Relaxed structures: NiAl(110) on Sn-ended Ti2SnC(0001) (211 MAX structure)

The metal film is strained to fit the substrate, and the learned potential PET-MAD placed it. DFT then relaxed the substrate's upper half and the film's two nearest planes, with the rest of the film rigid.

The substrate's slab alone (10 C, 10 Sn and 20 Ti atoms), relaxed in r2SCAN+rVV10:
40
Lattice="0 5.4666 0 -7.8903 2.7333 0 0 0 31.092" pbc="T T F"
Ti -3.156 1.822 5.5
Ti 0 1.822 5.5
Ti -4.734 4.556 5.5
Ti -1.578 4.556 5.5
Ti -6.312 7.289 5.5
C 0 0 6.545
C -4.734 2.733 6.545
C -1.578 2.733 6.545
C -6.312 5.467 6.545
C -3.156 5.467 6.545
Ti -1.578 0.911 7.696
Ti -6.312 3.645 7.696
Ti -3.156 3.645 7.696
Ti 0 3.645 7.696
Ti -4.734 6.378 7.696
Sn -3.156 1.822 10.012
Sn 0 1.822 10.012
Sn -4.734 4.556 10.012
Sn -1.578 4.556 10.012
Sn -6.312 7.289 10.012
Ti -1.578 0.911 12.323
Ti -6.312 3.644 12.323
Ti -3.156 3.644 12.323
Ti 0 3.644 12.323
Ti -4.734 6.378 12.323
C 0 0 13.44
C -4.734 2.733 13.44
C -1.578 2.733 13.44
C -6.312 5.467 13.44
C -3.156 5.467 13.44
Ti -3.156 1.822 14.539
Ti 0 1.822 14.539
Ti -4.734 4.556 14.539
Ti -1.578 4.556 14.539
Ti -6.312 7.289 14.539
Sn -1.573 0.914 17.037
Sn -6.307 3.647 17.037
Sn -3.151 3.647 17.037
Sn -7.885 6.381 17.037
Sn -4.729 6.381 17.037

The strained film alone (16 Al and 16 Ni atoms), relaxed in r2SCAN+rVV10:
32
Lattice="0 5.4666 0 -7.8903 2.7333 0 0 0 31.092" pbc="T T F"
Al -6.18 3.412 19.102
Al -2.235 3.412 19.102
Al -6.18 6.146 19.102
Al -2.235 6.146 19.102
Ni -4.207 2.046 19.349
Ni -0.262 2.046 19.349
Ni -4.207 4.779 19.349
Ni -0.262 4.779 19.349
Al -0.264 0.679 21.3
Ni -2.236 2.046 21.309
Al -4.209 3.412 21.3
Al -0.264 3.412 21.3
Ni -6.181 4.779 21.309
Ni -2.236 4.779 21.309
Al -4.209 6.146 21.3
Ni -6.181 7.512 21.309
Ni -4.21 2.046 23.363
Ni -0.265 2.046 23.363
Al -6.183 3.412 23.363
Al -2.238 3.412 23.363
Ni -4.21 4.779 23.363
Ni -0.265 4.779 23.363
Al -6.183 6.145 23.363
Al -2.238 6.146 23.363
Al -0.265 0.679 25.383
Ni -2.238 2.046 25.383
Al -4.21 3.412 25.383
Al -0.265 3.412 25.383
Ni -6.183 4.779 25.383
Ni -2.238 4.779 25.383
Al -4.21 6.146 25.383
Ni -6.183 7.512 25.383
